Relaxed surfaces of K2NaFeO3 (P-1)

Miller indices refer to the conventional cell with roughly a = 6.1 Å, b = 6.1 Å, c = 7.2 Å, alpha = 96.7°, beta = 96.7°, gamma = 118.8°. A slab's termination, or an adsorbate's site, needn't be the most stable one. Unless it was free, the lattice is the bulk crystal's, which may come from another functional.

A (001) slab (4 Fe, 8 K, 4 Na and 12 O atoms), relaxed in r2SCAN:
28
Lattice="5.9276 0 0 2.909 5.4047 0 0 0 29.2129" pbc="T T F"
K 7.459 5.269 8.263
Na 1.142 1.904 8.73
O 3.228 1.981 9.012
O 5.881 3.71 9.244
Fe 4.657 2.564 9.97
O 5.733 0.961 10.463
K 2.394 0.282 10.999
K 7.675 3.597 11.396
O 4.269 2.983 11.788
Fe 5.288 1.445 12.308
O 4.241 0.176 13.168
O 6.751 1.876 13.373
K 4.244 4.56 13.715
Na 2.824 1.56 14.475
Na 6.931 3.812 14.733
K 5.511 0.811 15.493
O 3.005 3.496 15.835
O 5.514 5.196 16.039
Fe 4.468 3.927 16.9
O 5.487 2.389 17.419
K 2.08 1.775 17.812
K 7.362 5.09 18.208
O 4.023 4.411 18.744
Fe 5.099 2.808 19.237
O 3.875 1.662 19.964
O 6.528 3.391 20.195
Na 2.686 3.469 20.478
K 2.297 0.102 20.944

A (001) slab (6 Fe, 12 K, 6 Na and 18 O atoms), relaxed in r2SCAN:
42
Lattice="5.9276 0 0 2.909 5.4047 0 0 0 36.1659" pbc="T T F"
K 7.398 5.331 8.26
Na 1.075 1.972 8.723
O 3.163 2.041 9.002
O 5.811 3.773 9.236
Fe 4.588 2.626 9.966
O 5.67 1.033 10.466
K 2.325 0.338 10.977
K 7.6 3.656 11.388
O 4.19 3.052 11.78
Fe 5.209 1.517 12.313
O 4.158 0.237 13.146
O 6.652 1.943 13.401
K 4.162 4.666 13.69
Na 2.752 1.617 14.409
Na 6.889 3.894 14.665
K 5.343 0.897 15.62
O 2.992 3.514 15.717
O 5.511 5.254 16.032
Fe 4.387 4.017 16.835
O 5.293 2.506 17.634
K 1.976 1.974 17.71
O 3.747 4.663 18.532
K 7.063 5.194 18.455
Fe 4.653 3.151 19.331
O 3.529 1.915 20.134
O 6.048 3.654 20.449
K 0.788 0.867 20.546
Na 2.15 3.274 21.501
Na 3.378 0.147 21.758
K 4.877 2.501 22.477
O 8.316 5.225 22.765
O 1.972 1.526 23.02
Fe 0.921 0.247 23.852
O 4.85 4.117 24.385
K 7.367 3.512 24.778
K 3.806 1.426 25.189
O 0.461 0.731 25.699
Fe 4.452 4.542 26.2
O 3.229 3.395 26.93
O 5.877 5.128 27.163
Na 7.965 5.197 27.443
K 1.642 1.837 27.906
